Relaxed structures from a DFT study of a vacancy of O next to a vacancy of O in SiO2 (P3221)

They can include metastable forms and reference structures, such as a clean host or a free molecule. Learned potentials proposed many of the starting structures, and made any amorphous part.

A periodic cell (O94Si48), relaxed in HSE06:
142
Lattice="-12.4556 4.3147 0 -2.4911 -12.9442 0 7.4733 4.3147 10.9336" pbc="T T T"
Si -6.208 -10.73 -0.001
Si -8.641 -6.378 0.02
Si -13.7 -6.341 0.003
Si -3.675 -6.333 0.019
Si -1.164 -2.111 0.009
Si -8.683 2.245 0.026
O -4.813 -10.333 0.718
O -12.275 -6.061 0.699
O -9.776 -1.791 0.728
O -4.783 -1.832 0.697
O -7.25 2.565 0.688
O -7.262 -6.1 0.812
O -2.278 -6.067 0.773
O -12.219 2.322 0.795
O -7.281 -2.473 1.021
O -2.316 -11.078 1.132
O -4.761 -6.861 1.086
O -9.779 -6.821 1.073
O -12.258 -2.552 1.063
O -2.294 -2.495 1.089
O -4.773 1.823 1.149
O -9.695 1.72 1.166
Si -3.739 -10.801 1.837
Si -1.18 -6.573 1.841
Si -11.191 -6.542 1.795
Si -8.673 -2.266 1.796
Si -3.709 -2.257 1.814
Si -6.207 2.092 1.82
Si -6.141 -6.589 1.868
Si -11.11 1.948 1.905
O -6.622 -7.971 2.54
O -11.685 -7.905 2.494
O -1.68 -7.936 2.532
O -9.112 -3.644 2.506
O -6.721 0.728 2.496
O -1.712 0.762 2.525
O -4.133 -3.599 2.601
O -11.456 0.602 2.731
O -11.028 -5.395 2.916
O -8.529 -1.134 2.935
O 1.451 -1.135 2.94
O -3.596 -1.05 2.873
O -6.077 3.239 2.943
O -3.591 -9.658 2.973
O -5.898 -5.488 3.025
O -0.947 -5.452 2.977
Si -7.573 -8.654 3.649
Si -10.081 -4.3 3.624
Si -2.576 -0.053 3.613
Si -7.58 -0.031 3.623
Si -10.056 4.284 3.625
Si -2.566 -8.629 3.686
Si -4.986 -4.363 3.742
Si 0.114 -4.54 3.814
O -11.008 -3.159 4.286
O -8.47 -7.527 4.366
O -8.528 1 4.417
O 1.471 1.008 4.423
O -3.363 -7.517 4.533
O -5.98 -3.327 4.479
O -1.583 -0.925 4.537
O -3.451 0.976 4.483
O -6.558 -0.747 4.639
O -1.586 -9.404 4.699
O -0.783 -3.486 4.665
O -4.152 3.529 4.72
O -9.05 3.574 4.664
O -9.175 -5.015 4.753
O -3.972 -5.009 4.836
Si 1.096 -6.209 5.245
Si -8.642 -6.36 5.463
Si -1.167 -2.153 5.49
Si -6.255 -2.089 5.476
Si -8.661 2.23 5.452
Si -3.65 2.211 5.493
Si 1.346 2.213 5.483
Si -3.511 -6.345 5.655
O -0.198 -6.601 6.158
O -7.222 -6.068 6.169
O 2.379 -5.979 6.228
O -7.251 2.494 6.177
O 2.756 2.498 6.208
O -2.248 2.551 6.206
O 0.128 -1.685 6.328
O -7.532 -2.427 6.399
O -4.94 -1.816 6.361
O -2.391 -2.53 6.474
O 2.651 -2.469 6.521
O -4.724 -6.776 6.65
O -4.741 1.777 6.595
O 0.249 1.81 6.59
O -7.202 6.09 6.582
Si -1.533 -6.423 7.064
Si -8.889 -2.15 7.224
Si -6.177 -6.543 7.303
Si -3.736 -2.278 7.322
Si 1.274 -2.229 7.323
Si -6.171 2.037 7.282
Si 3.838 2.021 7.307
Si -1.167 2.075 7.303
O -1.756 -7.809 7.906
O 3.187 -7.839 7.983
O 0.801 -3.628 7.964
O 3.349 0.646 7.991
O -6.66 0.671 7.972
O -1.65 0.704 7.994
O -4.187 5.027 7.979
O -4.151 -3.647 8.069
O -1.245 -5.254 8.171
O 3.818 -5.319 8.339
O -6.087 -5.394 8.432
O -3.488 -1.13 8.42
O 3.994 3.149 8.447
O -6.041 3.196 8.391
O -1.029 3.233 8.413
O 1.485 -1.141 8.487
Si -0.197 -4.345 9.012
Si 2.426 -8.67 9.14
Si -7.643 0.028 9.075
Si -2.559 -0.015 9.113
Si 2.401 0.011 9.133
Si -5.1 4.297 9.091
Si -0.1 4.375 9.065
Si -5.14 -4.315 9.159
O 1.436 1.143 9.748
O -6.08 -3.203 9.842
O -1.007 -3.231 9.85
O 3.95 -3.126 9.788
O -3.518 1.066 9.819
O -6.054 5.358 9.83
O -1.054 5.43 9.822
O 1.471 -7.685 9.972
O 0.699 -5.201 10.044
O 0.889 3.682 10.143
O -6.74 -0.699 10.191
O -1.6 -0.697 10.215
O -4.148 3.594 10.184
O 5.96 3.583 10.171
O -4.253 -5.028 10.297
O 3.312 -0.625 10.302
Si -3.693 2.234 10.912
Si 1.292 2.296 10.867

A periodic cell (O94Si48, charge -1, net moment 1 μB), relaxed in HSE06:
142
Lattice="-12.4556 4.3147 0 -2.4911 -12.9442 0 7.4733 4.3147 10.9336" pbc="T T T"
Si -6.189 -10.704 0.028
Si -8.652 -6.38 0.005
Si -6.197 -2.048 0.001
Si -3.614 -6.31 0.061
Si -8.807 2.158 0.096
O -12.241 -6.103 0.684
O -7.233 -6.124 0.72
O -9.752 -1.814 0.708
O -4.8 -1.763 0.735
O -4.78 -10.446 0.759
O -2.23 -6.021 0.82
O -12.246 2.505 0.758
O -7.365 2.455 0.771
O -12.242 -2.652 0.936
O -2.317 -2.503 1.039
O -2.27 -11.18 1.07
O -9.748 -6.804 1.108
O -4.724 -6.815 1.122
O -7.272 -2.562 1.084
O -4.813 1.825 1.11
O -9.851 1.629 1.194
Si -3.65 -10.861 1.832
Si -11.18 -6.561 1.814
Si -6.151 -6.574 1.826
Si -1.041 -6.475 1.83
Si -8.678 -2.28 1.819
Si -3.695 -2.233 1.807
Si -6.229 2.06 1.835
Si -11.31 1.847 1.985
O -11.661 -7.935 2.5
O -6.629 -7.941 2.532
O -9.159 -3.642 2.523
O -1.562 -7.773 2.637
O -4.181 -3.574 2.56
O -6.628 0.693 2.579
O -1.614 0.761 2.622
O -0.601 -5.271 2.774
O -3.438 -9.635 2.854
O -11.059 -5.403 2.929
O -6.029 -5.412 2.935
O -8.488 -1.126 2.93
O -3.52 -1.053 2.886
O -6.073 3.25 2.915
O 1.435 -1.161 2.968
Si -7.578 -8.645 3.631
Si -2.528 -8.564 3.643
Si -10.129 -4.289 3.647
Si -10.09 4.277 3.613
Si -5.11 -4.304 3.657
Si 0.47 -4.318 3.655
Si -7.575 -0.024 3.666
Si -2.536 -0.048 3.665
O -11.031 -3.161 4.323
O 1.451 1.084 4.338
O -8.484 -7.541 4.37
O -3.522 -7.53 4.375
O -6.083 -3.248 4.384
O -8.513 1.068 4.384
O -0.619 -3.373 4.523
O -3.471 0.991 4.466
O -1.622 -9.323 4.738
O -9.193 -5.027 4.743
O -1.593 -0.876 4.661
O -4.144 3.539 4.696
O -9.109 3.62 4.723
O -4.166 -5.007 4.757
O -6.613 -0.71 4.765
Si 1.141 -6.176 5.32
Si 1.337 2.252 5.438
Si -8.666 -6.363 5.457
Si -3.685 -6.365 5.477
Si -1.079 -2.178 5.47
Si -6.222 -2.089 5.5
Si -3.658 2.222 5.483
Si -8.669 2.259 5.457
O -9.86 -1.649 6.118
O -7.249 -6.062 6.161
O -2.3 -6.081 6.225
O -7.251 2.523 6.18
O -2.251 2.543 6.196
O 2.756 2.491 6.159
O -4.811 -1.915 6.255
O 0.173 -1.68 6.367
O 0.201 -6.837 6.545
O -2.281 -2.65 6.461
O -4.782 -6.848 6.555
O -7.375 -2.467 6.553
O 2.692 -2.483 6.561
O -4.75 1.81 6.592
O 0.259 1.826 6.557
O -7.216 6.098 6.59
Si -8.811 -2.143 7.229
Si -6.192 -6.563 7.27
Si -1.187 -6.567 7.289
Si -3.639 -2.361 7.272
Si -6.178 2.062 7.289
Si -1.156 2.059 7.278
Si 3.814 2.052 7.29
Si 1.313 -2.23 7.354
O -1.593 0.657 7.935
O -1.713 -7.908 8.027
O 3.195 -7.821 7.972
O 0.845 -3.618 8.022
O -6.649 0.691 7.986
O 3.342 0.689 8.009
O -4.197 5.011 7.953
O -4.071 -3.697 8.073
O -3.436 -1.163 8.339
O -6.04 -5.415 8.385
O -1.036 -5.42 8.42
O 3.843 -5.312 8.367
O -6.054 3.214 8.408
O -1.044 3.188 8.42
O 3.932 3.214 8.399
O 1.528 -1.139 8.518
Si -2.53 -0.039 9.045
Si 2.368 -8.613 9.101
Si -5.091 -4.358 9.142
Si -0.094 -4.329 9.122
Si -7.611 0.029 9.1
Si -5.097 4.312 9.097
Si -0.151 4.326 9.133
Si 2.435 0.019 9.161
O -3.461 1.09 9.712
O -6.022 -3.208 9.773
O -1.039 -3.242 9.846
O 1.465 1.129 9.808
O -6.019 5.406 9.82
O 1.413 -7.58 9.888
O 4.01 -3.13 9.853
O -1.136 5.372 9.854
O 0.853 -5.023 10.228
O -6.696 -0.722 10.193
O -1.618 -0.707 10.195
O -4.13 3.592 10.168
O 0.788 3.636 10.25
O 5.853 3.622 10.158
O -4.282 -5.091 10.323
O 3.374 -0.618 10.306
Si -6.181 -2.071 10.9
Si -3.655 2.212 10.853
Si 6.301 2.266 10.927

A periodic cell (O94Si48), relaxed in DD-r2SCAN (41.7% exact exchange):
142
Lattice="-12.2604 4.2471 0 -2.4521 -12.7414 0 7.3562 4.2471 10.7833" pbc="T T T"
Si -8.493 -6.244 0.019
Si -3.597 -6.217 0.023
Si -1.13 -2.045 0.01
Si -8.524 2.244 0.016
O -4.641 -1.803 0.639
O -7.078 2.538 0.629
O -4.689 -10.167 0.663
O -12.033 -5.978 0.651
O -2.178 -5.983 0.716
O -9.555 -1.764 0.664
O -11.966 2.313 0.726
O -7.095 -5.999 0.758
O -2.234 -10.913 1.145
O -4.63 -6.752 1.121
O -9.573 -6.727 1.097
O -11.995 -2.512 1.113
O -2.192 -2.45 1.133
O -7.1 -2.431 1.077
O -9.484 1.718 1.182
O -4.647 1.79 1.167
Si -3.669 -10.658 1.804
Si -10.999 -6.476 1.769
Si -6.031 -6.507 1.845
Si -1.141 -6.498 1.821
Si -8.52 -2.251 1.778
Si -3.631 -2.25 1.791
Si -6.093 2.036 1.785
Si -10.917 1.905 1.865
O -11.518 -7.839 2.421
O -8.999 -3.626 2.439
O -6.647 0.672 2.4
O -1.719 0.705 2.437
O -6.547 -7.886 2.466
O -1.668 -7.861 2.462
O -4.085 -3.602 2.516
O -11.302 0.544 2.616
O -10.878 -5.364 2.914
O -8.432 -1.149 2.938
O -3.572 -1.088 2.886
O -6.003 3.137 2.942
O -3.556 -9.553 2.964
O -5.84 -5.44 3.025
O -0.971 -5.406 2.98
O 1.404 -1.166 2.95
Si -7.486 -8.516 3.599
Si -2.557 -8.491 3.634
Si -9.952 -4.242 3.574
Si -7.498 -0.014 3.562
Si -2.575 -0.043 3.562
Si -9.934 4.222 3.579
Si 0.096 -4.463 3.745
Si -4.939 -4.291 3.686
O -10.872 -3.095 4.194
O -8.377 -7.368 4.257
O -8.427 1.061 4.294
O 1.403 1.059 4.294
O -3.351 -7.341 4.405
O -5.913 -3.211 4.353
O -3.446 1.025 4.361
O -0.773 -3.374 4.548
O -1.589 -0.84 4.537
O -6.492 -0.663 4.618
O -1.605 -9.196 4.702
O -9.052 -4.896 4.727
O -4.117 3.536 4.712
O -8.956 3.587 4.673
O -3.951 -4.88 4.815
Si 1.095 -6.09 5.167
Si -8.503 -6.244 5.387
Si -1.114 -2.078 5.423
Si -6.13 -2.013 5.391
Si -8.507 2.232 5.383
Si -3.585 2.209 5.421
Si 1.328 2.203 5.407
Si -3.461 -6.227 5.571
O -7.074 2.464 6.045
O -0.153 -6.475 6.117
O -7.075 -5.979 6.053
O 2.405 -5.883 6.091
O 2.756 2.446 6.08
O -2.16 2.505 6.076
O -4.775 -1.767 6.197
O 0.214 -1.635 6.194
O -7.338 -2.38 6.371
O -2.266 -2.486 6.458
O 2.687 -2.443 6.497
O 0.293 1.764 6.544
O -7.05 5.982 6.527
O -4.625 -6.695 6.585
O -4.614 1.752 6.557
Si -1.509 -6.34 6.97
Si -8.728 -2.141 7.124
Si -6.079 -6.476 7.204
Si -3.653 -2.259 7.22
Si 1.285 -2.215 7.231
Si -6.061 1.983 7.186
Si -1.137 2.013 7.204
Si 3.783 1.959 7.206
O 3.12 -7.771 7.82
O -1.744 -7.733 7.767
O 0.756 -3.612 7.798
O -6.593 0.618 7.817
O -1.657 0.647 7.848
O -4.153 4.895 7.837
O -4.126 -3.629 7.897
O 3.266 0.592 7.855
O -1.267 -5.209 8.106
O 3.725 -5.285 8.275
O -5.979 3.097 8.329
O -1.038 3.14 8.333
O -6.016 -5.363 8.354
O -3.468 -1.155 8.359
O 1.444 -1.176 8.43
O 3.9 3.059 8.361
Si -0.229 -4.263 8.885
Si -0.124 4.301 8.943
Si 2.355 -8.532 9.003
Si -5.087 -4.25 9.021
Si -7.552 0.025 8.953
Si -2.558 -0.01 8.995
Si 2.34 0.004 9.022
Si -5.057 4.226 8.977
O 3.86 -3.044 9.622
O -3.504 1.101 9.641
O 1.385 1.146 9.599
O -6.01 -3.116 9.661
O -1.021 -3.107 9.653
O -5.992 5.321 9.661
O -1.062 5.383 9.653
O 1.411 -7.502 9.764
O 0.658 -5.046 9.961
O 0.851 3.654 10.043
O -6.646 -0.644 10.087
O -1.613 -0.624 10.132
O -4.117 3.586 10.103
O 5.83 3.576 10.069
O -4.192 -4.899 10.175
O 3.252 -0.578 10.202
Si 1.291 2.276 10.73
Si 1.255 -6.281 10.775
Si -6.114 -1.977 10.781
Si -3.618 2.226 10.77

A periodic cell (O94Si48, charge -1, net moment 1 μB), relaxed in DD-r2SCAN (41.7% exact exchange):
142
Lattice="-12.2604 4.2471 0 -2.4521 -12.7414 0 7.3562 4.2471 10.7833" pbc="T T T"
Si -6.083 -10.496 0.018
Si -8.509 -6.248 0
Si -6.091 -1.992 -0.001
Si -3.552 -6.187 0.054
Si -8.665 2.148 0.096
O -12.004 -5.999 0.635
O -4.656 -10.264 0.694
O -7.077 -6.021 0.668
O -2.145 -5.93 0.75
O -9.546 -1.777 0.658
O -4.674 -1.734 0.674
O -7.209 2.424 0.718
O -12.006 2.467 0.711
O -11.991 -2.625 0.966
O -2.188 -10.993 1.099
O -9.552 -6.698 1.126
O -4.608 -6.702 1.147
O -7.107 -2.52 1.115
O -2.231 -2.456 1.081
O -4.689 1.809 1.131
O -9.657 1.607 1.219
Si -3.592 -10.713 1.802
Si -10.994 -6.477 1.786
Si -6.05 -6.493 1.799
Si -1.016 -6.401 1.799
Si -8.529 -2.261 1.798
Si -3.636 -2.225 1.783
Si -6.121 2.007 1.805
Si -11.128 1.801 1.957
O -11.501 -7.847 2.427
O -6.56 -7.86 2.452
O -9.044 -3.619 2.454
O -4.153 -3.572 2.475
O -6.547 0.633 2.489
O -1.64 0.694 2.515
O -1.582 -7.695 2.555
O -0.62 -5.221 2.767
O -3.431 -9.536 2.872
O -10.911 -5.357 2.925
O -5.976 -5.372 2.938
O -8.382 -1.144 2.933
O -3.518 -1.091 2.902
O -6.009 3.151 2.921
O 1.377 -1.166 2.963
Si -7.496 -8.504 3.582
Si -2.535 -8.428 3.597
Si -10.002 -4.217 3.599
Si -5.072 -4.236 3.605
Si 0.438 -4.246 3.605
Si -7.483 -0.014 3.612
Si -2.544 -0.045 3.608
Si -9.967 4.222 3.562
O -10.899 -3.075 4.225
O 1.395 1.125 4.232
O -8.395 -7.373 4.26
O -3.514 -7.362 4.274
O -6.023 -3.144 4.275
O -3.457 1.038 4.348
O -8.393 1.114 4.277
O -0.639 -3.278 4.427
O -1.605 -0.806 4.642
O -1.635 -9.122 4.723
O -9.074 -4.896 4.721
O -4.145 -4.879 4.738
O -6.535 -0.642 4.739
O -4.113 3.549 4.685
O -9.004 3.619 4.701
Si 1.123 -6.052 5.247
Si -8.526 -6.237 5.38
Si -3.63 -6.237 5.406
Si -1.051 -2.106 5.4
Si -6.117 -2.025 5.42
Si -3.595 2.222 5.408
Si 1.323 2.249 5.364
Si -8.516 2.262 5.381
O -7.093 -5.976 6.036
O -9.67 -1.619 5.994
O 2.755 2.462 6.034
O -2.224 -5.983 6.094
O -4.691 -1.88 6.123
O -7.086 2.507 6.056
O -2.168 2.504 6.068
O 0.235 -1.629 6.232
O -2.192 -2.593 6.432
O -4.664 -6.739 6.518
O 0.238 -6.724 6.487
O -7.221 -2.425 6.497
O 2.71 -2.444 6.515
O -4.631 1.785 6.545
O 0.303 1.795 6.509
O -7.064 6.005 6.535
Si -8.67 -2.13 7.124
Si -6.092 -6.484 7.176
Si -1.164 -6.482 7.186
Si -3.578 -2.339 7.179
Si -6.073 2.015 7.191
Si -1.127 2.003 7.176
Si 3.76 2.001 7.189
Si 1.312 -2.209 7.251
O 3.12 -7.745 7.817
O -6.584 0.647 7.834
O -1.596 0.602 7.783
O -4.16 4.891 7.817
O -1.717 -7.821 7.878
O -4.045 -3.678 7.925
O 0.798 -3.596 7.856
O 3.257 0.639 7.86
O -5.991 -5.367 8.312
O -1.053 -5.368 8.338
O 3.745 -5.269 8.287
O -3.426 -1.176 8.274
O -5.989 3.123 8.34
O -1.059 3.097 8.34
O 3.84 3.125 8.323
O 1.478 -1.163 8.447
Si -2.525 -0.03 8.919
Si 2.297 -8.472 8.974
Si -5.05 -4.287 9.019
Si -0.128 -4.248 8.985
Si -7.53 0.032 8.971
Si 2.364 0.022 9.036
Si -5.053 4.249 8.983
Si -0.184 4.259 9.006
O -3.433 1.132 9.528
O -5.961 -3.115 9.606
O 1.405 1.15 9.634
O -5.962 5.37 9.65
O 1.357 -7.403 9.701
O -1.055 -3.131 9.656
O 3.902 -3.041 9.675
O -1.156 5.326 9.685
O 0.806 -4.884 10.119
O -6.62 -0.662 10.088
O -1.627 -0.639 10.096
O -4.102 3.585 10.086
O 0.745 3.621 10.145
O 5.728 3.616 10.064
O -4.245 -4.969 10.216
O 3.296 -0.56 10.199
Si -3.583 2.205 10.705
Si -6.076 -2.008 10.75
Si 6.21 2.26 10.782

A periodic cell (O94Si48), relaxed in r2SCAN:
142
Lattice="-12.2978 4.2601 0 -2.4596 -12.7802 0 7.3787 4.2601 10.8319" pbc="T T T"
Si -8.515 -6.249 0.019
Si -3.598 -6.231 0.025
Si -1.129 -2.033 0.009
Si -8.541 2.265 0.012
O -4.676 -10.193 0.639
O -12.041 -5.996 0.633
O -9.546 -1.759 0.641
O -4.618 -1.796 0.618
O -7.07 2.558 0.607
O -7.088 -6.005 0.735
O -2.15 -6.001 0.693
O -11.972 2.348 0.695
O -9.572 -6.766 1.127
O -7.084 -2.45 1.12
O -2.214 -10.965 1.17
O -4.613 -6.785 1.153
O -11.993 -2.529 1.152
O -2.162 -2.463 1.172
O -9.485 1.724 1.206
O -4.633 1.782 1.19
Si -3.674 -10.707 1.808
Si -11.025 -6.514 1.779
Si -1.134 -6.534 1.832
Si -8.536 -2.269 1.79
Si -3.632 -2.27 1.801
Si -6.105 2.029 1.79
Si -6.044 -6.537 1.853
Si -10.946 1.908 1.866
O -11.556 -7.9 2.413
O -9.029 -3.666 2.429
O -6.673 0.643 2.379
O -1.735 0.674 2.421
O -6.576 -7.938 2.453
O -1.672 -7.921 2.45
O -4.097 -3.65 2.497
O -11.349 0.517 2.584
O -3.606 -1.119 2.933
O -3.586 -9.606 2.996
O -10.93 -5.406 2.951
O -1.006 -5.441 3.017
O -8.481 -1.171 2.978
O 1.384 -1.191 2.99
O -6.039 3.121 2.979
O -5.882 -5.475 3.062
Si -7.524 -8.541 3.615
Si -2.578 -8.52 3.648
Si -9.993 -4.259 3.59
Si -7.535 -0.009 3.576
Si -2.604 -0.04 3.581
Si -9.982 4.234 3.599
Si -4.964 -4.305 3.7
Si 0.084 -4.473 3.755
O -8.434 -7.372 4.248
O -10.929 -3.094 4.188
O -5.948 -3.195 4.338
O -8.476 1.094 4.284
O -3.497 1.059 4.344
O 1.375 1.085 4.282
O -3.389 -7.343 4.39
O -0.796 -3.357 4.539
O -1.605 -0.795 4.599
O -6.518 -0.626 4.664
O -8.999 3.632 4.732
O -1.621 -9.193 4.756
O -9.084 -4.883 4.774
O -4.137 3.588 4.765
O -3.97 -4.867 4.86
Si 1.106 -6.093 5.183
Si -8.527 -6.256 5.411
Si -6.133 -2.002 5.412
Si -3.594 2.232 5.444
Si 1.333 2.217 5.431
Si -8.525 2.252 5.411
Si -1.104 -2.062 5.454
Si -3.469 -6.241 5.593
O -7.073 -5.995 6.057
O 2.449 -5.886 6.089
O -7.065 2.485 6.05
O -2.138 2.514 6.075
O 2.789 2.456 6.079
O -0.129 -6.495 6.168
O -4.743 -1.752 6.187
O 0.26 -1.621 6.195
O -7.319 -2.399 6.431
O -2.229 -2.498 6.531
O -4.621 -6.738 6.632
O 2.733 -2.47 6.56
O -4.6 1.751 6.614
O 0.32 1.752 6.599
O -7.048 5.986 6.579
Si -1.513 -6.371 7.003
Si -6.096 -6.512 7.236
Si -8.741 -2.159 7.153
Si -6.073 1.979 7.222
Si -1.137 2.003 7.236
Si 3.797 1.951 7.237
Si -3.653 -2.271 7.254
Si 1.302 -2.234 7.266
O -1.749 -7.792 7.784
O 3.124 -7.827 7.82
O 0.747 -3.65 7.803
O -6.62 0.591 7.829
O -4.151 -3.665 7.9
O -1.671 0.616 7.861
O 3.268 0.564 7.871
O -4.174 4.877 7.854
O -1.299 -5.244 8.173
O 3.717 -5.326 8.34
O -6.058 -5.402 8.412
O -3.509 -1.176 8.43
O -6.021 3.085 8.398
O -1.067 3.127 8.393
O 3.883 3.051 8.417
O 1.429 -1.204 8.499
Si -0.246 -4.269 8.925
Si 2.342 -8.555 9.034
Si -7.584 0.022 8.995
Si -2.584 -0.007 9.04
Si -5.087 4.239 9.025
Si -0.138 4.307 8.984
Si -5.115 -4.264 9.055
Si 2.337 -0.001 9.068
O 3.848 -3.041 9.645
O 1.369 1.157 9.632
O -6.052 -3.11 9.676
O -1.053 -3.084 9.664
O -3.541 1.13 9.662
O -6.036 5.359 9.685
O -1.089 5.414 9.675
O 1.382 -7.493 9.763
O 0.654 -5.014 10.041
O 5.83 3.622 10.135
O 0.847 3.685 10.112
O -4.204 -4.883 10.234
O -6.665 -0.617 10.158
O -1.631 -0.591 10.209
O -4.137 3.631 10.182
O 3.264 -0.557 10.271
Si 1.263 -6.285 10.819
Si -6.125 -1.978 10.829
Si -3.619 2.248 10.824
Si 1.306 2.289 10.785

A periodic cell (O94Si48, charge -1, net moment 1 μB), relaxed in r2SCAN:
142
Lattice="-12.2978 4.2601 0 -2.4596 -12.7802 0 7.3787 4.2601 10.8319" pbc="T T T"
Si -6.096 -10.514 0.012
Si -8.531 -6.256 0
Si -3.559 -6.201 0.049
Si -6.1 -1.988 0.001
Si -8.68 2.169 0.094
O -12.009 -6.009 0.618
O -7.072 -6.028 0.646
O -9.542 -1.771 0.638
O -4.653 -1.731 0.65
O -4.64 -10.28 0.662
O -2.122 -5.949 0.72
O -7.197 2.447 0.691
O -12.007 2.497 0.681
O -11.993 -2.654 0.998
O -2.165 -11.032 1.131
O -2.201 -2.47 1.12
O -9.552 -6.736 1.156
O -4.597 -6.734 1.173
O -7.094 -2.534 1.15
O -9.652 1.611 1.247
O -4.669 1.803 1.16
Si -3.601 -10.758 1.805
Si -11.018 -6.51 1.797
Si -6.064 -6.523 1.806
Si -1.015 -6.439 1.806
Si -8.546 -2.278 1.808
Si -3.637 -2.246 1.792
Si -6.129 2.002 1.811
Si -11.157 1.797 1.957
O -11.539 -7.902 2.42
O -6.587 -7.913 2.44
O -9.073 -3.658 2.444
O -1.6 -7.757 2.539
O -4.166 -3.62 2.458
O -6.574 0.604 2.471
O -1.66 0.659 2.486
O -0.651 -5.251 2.801
O -3.476 -9.593 2.915
O -3.558 -1.122 2.947
O -10.96 -5.395 2.964
O -6.017 -5.409 2.975
O -8.437 -1.163 2.971
O 1.355 -1.184 3.001
O -6.044 3.136 2.962
Si -7.532 -8.528 3.6
Si -2.564 -8.458 3.615
Si -5.098 -4.251 3.619
Si 0.43 -4.258 3.621
Si -10.041 -4.23 3.617
Si -7.52 -0.011 3.626
Si -2.571 -0.043 3.62
Si -10.012 4.235 3.582
O -10.955 -3.07 4.222
O 1.373 1.15 4.227
O -8.451 -7.377 4.252
O -3.555 -7.366 4.269
O -6.059 -3.131 4.265
O -8.441 1.141 4.27
O -3.496 1.071 4.33
O -0.669 -3.272 4.425
O -1.618 -0.768 4.691
O -4.129 3.6 4.738
O -1.656 -9.122 4.775
O -9.1 -4.879 4.769
O -4.163 -4.865 4.785
O -6.562 -0.612 4.781
O -9.042 3.66 4.752
Si 1.132 -6.06 5.278
Si -8.547 -6.246 5.405
Si -3.635 -6.246 5.431
Si -1.046 -2.092 5.427
Si -6.125 -2.017 5.439
Si -3.6 2.243 5.43
Si -8.534 2.281 5.408
Si 1.329 2.266 5.39
O -7.086 -5.995 6.04
O -9.666 -1.616 5.998
O 2.79 2.481 6.036
O -2.197 -5.996 6.091
O -4.672 -1.864 6.118
O -7.077 2.527 6.06
O -2.145 2.516 6.069
O 0.275 -1.614 6.234
O 0.273 -6.764 6.547
O -2.166 -2.599 6.495
O -7.209 -2.448 6.548
O -4.646 -6.767 6.578
O 2.753 -2.468 6.573
O -4.616 1.778 6.596
O 0.334 1.785 6.568
O -7.06 6.014 6.588
Si -6.103 -6.516 7.212
Si -1.16 -6.516 7.218
Si -3.585 -2.348 7.213
Si -8.684 -2.153 7.154
Si -6.083 2.011 7.224
Si -1.124 1.994 7.21
Si 3.774 1.998 7.22
Si 1.325 -2.227 7.284
O 3.129 -7.805 7.823
O -6.608 0.621 7.846
O -1.607 0.571 7.797
O -4.171 4.875 7.839
O -1.73 -7.877 7.888
O -4.07 -3.713 7.933
O 0.79 -3.635 7.861
O 3.258 0.613 7.871
O 3.741 -5.312 8.349
O -3.47 -1.193 8.343
O -6.039 -5.399 8.373
O -1.084 -5.403 8.397
O -6.025 3.114 8.402
O -1.087 3.083 8.402
O 3.824 3.117 8.383
O 1.461 -1.189 8.512
Si 2.288 -8.497 9.011
Si -0.147 -4.259 9.021
Si -7.563 0.03 9.012
Si -2.55 -0.028 8.963
Si -5.08 4.262 9.029
Si -0.197 4.268 9.046
Si -5.081 -4.298 9.058
Si 2.359 0.02 9.077
O -3.466 1.161 9.544
O -6.001 -3.104 9.628
O 1.335 -7.4 9.711
O -1.085 -3.116 9.669
O 3.885 -3.037 9.691
O 1.385 1.165 9.659
O -6.006 5.406 9.671
O -1.18 5.359 9.707
O 5.732 3.658 10.133
O 0.797 -4.864 10.186
O -6.639 -0.631 10.161
O -1.644 -0.609 10.17
O -4.125 3.625 10.168
O 0.745 3.657 10.212
O -4.257 -4.953 10.278
O 3.304 -0.537 10.263
Si -6.086 -2.002 10.802
Si -3.586 2.222 10.757
Si 6.237 2.282 10.831
